Relaxed structures: MgAgGaTe3

In MgAgGaTe3, every Mg atom was replaced by Ca or Zn. Each began in the structure of MgAgGaTe3, and the atoms and the lattice relaxed within its symmetry.

MgAgGaTe3 (Cm), relaxed in r2SCAN (our DFT code):
{"group": "Cm", "cell": {"a": 14.824, "b": 4.439, "c": 6.433, "beta": 115.54}, "sites": [["Ag", "2a", 0.0009, 0, 0.0047], ["Ga", "2a", 0.1609, 0.5, 0.6827], ["Mg", "2a", 0.3293, 0, 0.3328], ["Te", "2a", 0.0004, 0.5, 0.7458], ["Te", "2a", 0.1634, 0, 0.4406], ["Te", "2a", 0.3249, 0.5, 0.069]]}

MgAgGaTe3 (Cm), relaxed in LDA (CP2K):
{"group": "Cm", "cell": {"a": 14.634, "b": 4.408, "c": 6.322, "beta": 115.52}, "sites": [["Ag", "2a", 0.0008, 0, 0.0016], ["Ga", "2a", 0.161, 0.5, 0.6821], ["Mg", "2a", 0.329, 0, 0.3336], ["Te", "2a", 0.001, 0.5, 0.753], ["Te", "2a", 0.1607, 0, 0.4366], ["Te", "2a", 0.3274, 0.5, 0.0685]]}

CaAgGaTe3 (Cm), unstable to distortion according to a learned potential, relaxed in PBEsol (our DFT code):
{"group": "Cm", "cell": {"a": 14.872, "b": 4.49, "c": 6.74, "beta": 115.69}, "sites": [["Ag", "2a", 0.4908, 0.5, 0.983], ["Ca", "2a", 0.1795, 0.5, 0.6836], ["Ga", "2a", 0.341, 0, 0.3699], ["Te", "2a", 0.1669, 0, 0.3737], ["Te", "2a", 0.3514, 0.5, 0.151], ["Te", "2a", 0.4906, 0, 0.7546]]}

CaAgGaTe3 (Cm), unstable to distortion according to a learned potential, relaxed in LDA (CP2K):
{"group": "Cm", "cell": {"a": 14.633, "b": 4.46, "c": 6.733, "beta": 115.8}, "sites": [["Ag", "2a", 0.0112, 0, 0.0208], ["Ca", "2a", 0.3172, 0, 0.3158], ["Ga", "2a", 0.1592, 0.5, 0.629], ["Te", "2a", 0.0073, 0.5, 0.2456], ["Te", "2a", 0.1498, 0, 0.8477], ["Te", "2a", 0.335, 0.5, 0.6252]]}

ZnAgGaTe3 (Cm), relaxed in r2SCAN (our DFT code):
{"group": "Cm", "cell": {"a": 14.556, "b": 4.356, "c": 6.299, "beta": 115.56}, "sites": [["Ag", "2a", 0.4976, 0.5, 0.0051], ["Ga", "2a", 0.1624, 0.5, 0.6814], ["Te", "2a", 0.1697, 0, 0.4356], ["Te", "2a", 0.3244, 0.5, 0.0883], ["Te", "2a", 0.4952, 0, 0.7314], ["Zn", "2a", 0.3305, 0, 0.3337]]}

ZnAgGaTe3 (Cm), relaxed in PBEsol (our DFT code):
{"group": "Cm", "cell": {"a": 14.413, "b": 4.336, "c": 6.214, "beta": 115.42}, "sites": [["Ag", "2a", 0.4976, 0.5, 0.0036], ["Ga", "2a", 0.1624, 0.5, 0.6812], ["Te", "2a", 0.1683, 0, 0.4309], ["Te", "2a", 0.3265, 0.5, 0.09], ["Te", "2a", 0.4945, 0, 0.7359], ["Zn", "2a", 0.3305, 0, 0.3339]]}

ZnAgGaTe3 (Cm), relaxed in LDA (CP2K):
{"group": "Cm", "cell": {"a": 14.335, "b": 4.311, "c": 6.182, "beta": 115.44}, "sites": [["Ag", "2a", 0.4976, 0.5, 0.0037], ["Ga", "2a", 0.1626, 0.5, 0.6812], ["Te", "2a", 0.1686, 0, 0.4312], ["Te", "2a", 0.3263, 0.5, 0.0906], ["Te", "2a", 0.4944, 0, 0.7349], ["Zn", "2a", 0.3303, 0, 0.3338]]}
